Relaxed point defects in Ga2Ti5N3 (R-3m)

Each is one defect in a periodic cell, named by the atoms that it adds and removes. Nearby atoms may have rearranged, and its site needn't be the most stable one. Unless it was free, the lattice is the bulk crystal's, which may come from another functional.

O in place of one N atom (Ga18N26OTi45), relaxed in r2SCAN:
90
Lattice="-2.9984 3.4622 15.6802 -7.4959 -4.3278 15.6802 -1.4992 -0.8656 31.3603" pbc="T T T"
Ti -2.997 -1.73 6.691
Ti -1.5 0.865 6.692
N -1.499 -0.866 7.843
Ga -3.007 -1.736 11.151
Ga -1.498 0.865 11.153
Ti -4.497 -2.596 13.318
Ti -2.999 -0.006 13.295
N -5.997 -3.462 14.44
N -4.497 -0.865 14.44
N -1.496 -0.864 14.446
N -2.999 1.731 14.439
Ti -1.545 0.892 15.624
Ti -7.491 -4.325 15.695
Ti -2.988 -1.725 15.689
Ti -4.498 0.861 15.693
N -4.498 -2.597 16.922
N -2.987 0.005 16.916
Ti -5.991 -3.459 18.06
Ti -4.498 -0.873 18.061
Ti -1.517 -0.876 18.096
Ti -2.991 1.726 18.054
Ga -7.495 -4.327 20.207
Ga -5.994 -1.732 20.213
Ga -3 -1.732 20.213
Ga -4.497 0.864 20.207
Ti -5.997 -3.462 22.373
Ti -7.495 -0.866 22.369
Ti -4.498 -0.865 22.372
Ti -1.5 -0.866 22.37
Ti -2.999 1.731 22.373
N -7.496 -2.596 23.522
N -4.498 -2.597 23.521
N -5.996 0 23.521
N -2.998 0 23.523
Ti -7.496 -4.328 24.673
Ti -5.997 -1.73 24.673
Ti -2.998 -1.731 24.671
Ti -4.498 0.866 24.673
Ga -5.999 -3.464 26.833
Ga -7.496 -0.856 26.831
Ga -4.496 -0.866 26.834
Ga -1.501 -0.866 26.834
Ga -2.999 1.732 26.833
Ti -7.496 -4.328 28.986
Ti -8.99 -1.727 28.975
Ti -6.001 -1.727 28.975
Ti -2.997 -1.73 28.989
Ti -4.503 0.868 28.975
N -7.496 -2.6 30.126
N -4.497 -2.596 30.119
N -5.996 0 30.12
N -2.998 -0.001 30.119
Ti -5.952 -3.436 31.304
Ti -2.998 1.679 31.304
Ti -7.496 -0.877 31.369
Ti -4.502 -0.863 31.373
O -7.496 -4.328 32.558
N -8.994 -1.744 32.596
N -5.998 -1.744 32.595
N -2.999 -1.731 32.6
N -4.487 0.873 32.596
Ti -4.506 -2.601 33.734
Ti -6.003 0.004 33.741
Ti -2.999 0.009 33.734
Ti -7.497 -2.577 33.776
Ga -8.995 -3.462 35.894
Ga -5.996 -3.462 35.893
Ga -7.496 -0.862 35.893
Ga -4.499 -0.864 35.887
Ti -7.496 -2.596 38.049
Ti -5.996 0 38.052
N -7.497 -4.328 39.2
N -8.995 -1.731 39.203
N -5.997 -1.73 39.202
N -4.497 0.866 39.203
Ti -5.997 -3.462 40.347
Ti -8.995 -3.462 40.352
Ti -7.496 -0.866 40.353
Ti -4.498 -0.866 40.354
Ga -7.488 -2.602 42.511
Ga -5.996 0.001 42.514
Ti -8.989 -3.46 44.655
Ti -7.494 -0.871 44.655
N -8.998 -1.729 45.806
Ti -7.506 -2.591 47.049
N -9.005 -3.455 48.276
N -7.508 -0.861 48.276
Ti -8.979 -1.742 49.457
Ga -10.494 -2.597 51.574
Ti -10.494 -2.596 56.033
